Relaxed point defects in Zr2Cu (I4/mcm)

Each is one defect in a periodic cell, named by the atoms that it adds and removes. Nearby atoms may have rearranged, and its site needn't be the most stable one. Unless it was free, the lattice is the bulk crystal's, which may come from another functional.

One Zr vacancy (Cu16Zr31), relaxed in r2SCAN:
47
Lattice="0 0 -10.0344 -6.7427 6.7427 5.0172 6.7427 6.7427 -5.0172" pbc="T T T"
Zr 4.371 7.778 -12.506
Cu 3.303 3.393 -11.237
Cu 1.08 4.25 -9.966
Zr 4.445 5.705 -10.029
Zr 2.298 7.887 -10.035
Zr 1.026 11.2 -10.035
Cu 0.051 6.638 -9.007
Cu -0.025 0.03 -8.771
Cu 3.318 3.378 -8.826
Zr 2.254 5.615 -7.646
Zr -2.276 7.817 -7.554
Zr 1.055 9.013 -7.575
Zr 1.081 2.294 -7.478
Zr -1.034 4.444 -7.533
Zr 4.42 7.816 -7.539
Zr -1.105 11.186 -7.507
Cu -3.373 3.404 -6.288
Cu 3.351 3.403 -6.277
Cu 0.02 6.727 -6.338
Zr -1.083 2.321 -5.018
Zr 1.056 4.448 -4.986
Zr -2.299 5.691 -5.013
Zr 4.382 5.679 -5
Zr -4.419 7.806 -5.022
Zr 2.29 7.81 -5.017
Zr -1.052 9.056 -5.038
Zr 1.097 11.167 -5.039
Cu 0.008 0.011 -3.756
Cu 0.003 6.752 -3.77
Cu -3.368 3.402 -3.748
Cu 3.337 3.414 -3.719
Zr 1.051 2.345 -2.521
Zr -1.025 4.47 -2.5
Zr -4.384 5.724 -2.514
Zr -2.293 7.847 -2.535
Zr 1.045 9.048 -2.53
Zr -1.08 11.187 -2.531
Zr 2.148 5.647 -2.315
Cu -3.334 3.369 -1.256
Cu -6.739 6.742 -1.254
Cu -0.021 0.035 -1.244
Zr -1 2.368 0.02
Zr -2.3 5.724 -0.011
Zr -4.398 7.801 0.011
Zr -1.077 9.081 -0.006
Cu -3.337 3.371 1.246
Zr -4.412 5.698 2.503

One Cu vacancy (Cu15Zr32), relaxed in r2SCAN:
47
Lattice="0 0 -10.0344 -6.7427 6.7427 5.0172 6.7427 6.7427 -5.0172" pbc="T T T"
Zr 4.467 7.799 -12.522
Cu 3.37 10.113 -11.289
Zr 1.056 11.21 -10.056
Zr 1.038 4.399 -10.043
Zr 4.423 5.671 -10.03
Zr 2.297 7.827 -10.025
Cu 3.358 3.358 -8.78
Cu 0 6.743 -8.78
Zr 1.056 2.275 -7.504
Zr -1.038 4.399 -7.517
Zr 2.297 5.659 -7.535
Zr -2.297 7.827 -7.535
Zr 4.423 7.814 -7.53
Zr 1.038 9.087 -7.517
Zr -1.056 11.21 -7.504
Cu 3.37 3.372 -6.272
Cu 0 6.743 -6.272
Cu -3.37 10.113 -6.272
Cu 0 0 -6.237
Zr -1.072 2.32 -5.013
Zr 1.084 4.446 -5.008
Zr -2.344 5.705 -5.026
Zr 4.467 5.687 -5.039
Zr -4.467 7.799 -5.039
Zr 2.344 7.78 -5.026
Zr -1.084 9.04 -5.008
Zr 1.072 11.165 -5.013
Cu 0 0 -3.763
Cu -3.384 3.384 -3.763
Cu 3.384 3.384 -3.763
Cu 0 6.743 -3.763
Zr 1.072 2.32 -2.513
Zr -1.084 4.446 -2.518
Zr -4.467 5.687 -2.487
Zr 2.344 5.705 -2.5
Zr -2.344 7.78 -2.5
Zr 1.084 9.04 -2.518
Zr -1.072 11.165 -2.513
Cu 0 0 -1.289
Cu -3.37 3.372 -1.254
Cu 0 6.743 -1.254
Zr -1.056 2.275 -0.021
Zr -2.297 5.659 0.009
Zr -4.423 7.814 0.004
Zr -1.038 9.087 -0.008
Cu -3.358 3.358 1.254
Zr -4.423 5.671 2.504
